Relaxed structures: P-3m1 PtTe2(0001) on Fm-3m VN(100)

3 cells of PtTe2(0001) on 5 of VN(100), with [11-20] along [001]; the film is strained by +1.4% and −2.4% in the plane and +1.2% along its normal. The learned potential PET-MAD placed the film on the substrate, for up to three pairs of terminations. DFT then relaxed up to 6 Å on each side of the interface, with the rest of the substrate held and the rest of the film rigid, and the same atoms of each slab alone.

The interface (30 N, 9 Pt, 18 Te and 30 V atoms), relaxed in r2SCAN+rVV10:
87
Lattice="2.8987 2.8987 0 -8.6962 5.7975 0 0 0 40.32" pbc="T T F"
N -2.894 2.902 6.795
N 0.005 2.902 6.795
N -8.692 5.801 6.795
N -5.793 5.801 6.795
N -2.894 5.801 6.795
V -1.449 1.45 7.044
V 1.45 1.45 7.044
V -4.348 4.349 7.044
V -1.449 4.349 7.044
V -4.348 7.248 7.044
V -2.897 2.895 8.845
V 0.002 2.895 8.845
V -5.795 5.794 8.845
V -2.897 5.794 8.845
V -5.795 8.693 8.845
N -1.445 1.447 8.957
N -4.344 4.346 8.957
N -1.445 4.346 8.957
N -7.243 7.245 8.957
N -4.344 7.245 8.957
N 0 0 10.991
V -1.449 1.449 10.991
V 1.449 1.449 10.991
N -2.899 2.899 10.991
N 0 2.899 10.991
V -4.348 4.348 10.991
V -1.449 4.348 10.991
N -5.798 5.798 10.991
N -2.899 5.798 10.991
V -4.348 7.247 10.991
V -0.068 0.077 12.946
V -0.156 2.798 12.947
V -2.716 2.859 12.943
N 1.423 1.433 13.038
N -4.246 4.348 12.998
N -1.449 4.412 13.041
V -5.842 5.612 12.974
V -2.921 6.001 12.959
N -1.522 1.342 13.062
N -4.491 7.237 13.052
N -2.817 2.917 15.034
V -4.35 4.203 15.035
N -5.858 5.706 15.031
N -2.986 5.789 15.029
N -0.017 0.113 15.09
N -0.028 2.882 15.105
V -1.396 4.431 15.149
V -4.595 7.283 15.13
V -7.162 7.329 15.193
V -1.495 1.404 15.263
V -5.803 5.776 16.922
V -2.878 5.807 16.928
V -3.033 2.884 16.97
V -0.17 3.05 17.119
N -4.398 4.362 17.093
V -5.727 8.555 17.093
N 1.429 1.432 17.189
N -1.508 1.456 17.22
N -1.585 4.375 17.237
N -4.321 7.17 17.166
Te -0.328 3.115 20.041
Te -4.157 4.015 20.037
Te -5.249 8.035 19.957
Pt -5.854 5.729 21.306
Pt -1.01 0.889 21.428
Pt -1.963 4.732 21.457
Te -3.624 6.39 22.709
Te 1.245 1.528 22.769
Te -2.63 2.502 22.832
Te -0.401 3.158 25.294
Te -4.266 4.125 25.294
Te -5.232 7.99 25.294
Pt -1.059 0.917 26.672
Pt -2.025 4.782 26.672
Pt -5.89 5.748 26.672
Te 1.183 1.574 28.05
Te -2.682 2.541 28.05
Te -3.648 6.405 28.05
Te -0.487 3.235 30.718
Te -4.352 4.202 30.718
Te -5.319 8.067 30.718
Pt -1.149 0.999 32.088
Pt -2.116 4.864 32.088
Pt -5.981 5.83 32.088
Te 1.084 1.664 33.482
Te -2.781 2.63 33.482
Te -3.747 6.495 33.482

The strained slab of P-3m1 PtTe2(0001) alone (9 Pt and 18 Te atoms), relaxed in r2SCAN+rVV10:
27
Lattice="2.8987 2.8987 0 -8.6962 5.7975 0 0 0 26.88" pbc="T T F"
Te -0.308 3.284 6.682
Te -4.173 4.25 6.681
Te -5.139 8.115 6.682
Pt -0.97 1.048 8.08
Pt -1.936 4.913 8.08
Pt -5.801 5.879 8.08
Te 1.264 1.709 9.431
Te -2.601 2.676 9.431
Te -3.567 6.541 9.431
Te -0.384 3.366 12.066
Te -4.249 4.332 12.066
Te -5.215 8.197 12.066
Pt -1.041 1.125 13.443
Pt -2.008 4.99 13.443
Pt -5.873 5.956 13.443
Te 1.2 1.782 14.821
Te -2.665 2.748 14.821
Te -3.631 6.613 14.821
Te -0.47 3.443 17.489
Te -4.335 4.409 17.489
Te -5.301 8.274 17.489
Pt -1.132 1.207 18.859
Pt -2.098 5.072 18.859
Pt -5.963 6.038 18.859
Te 1.102 1.871 20.254
Te -2.763 2.837 20.254
Te -3.73 6.702 20.254
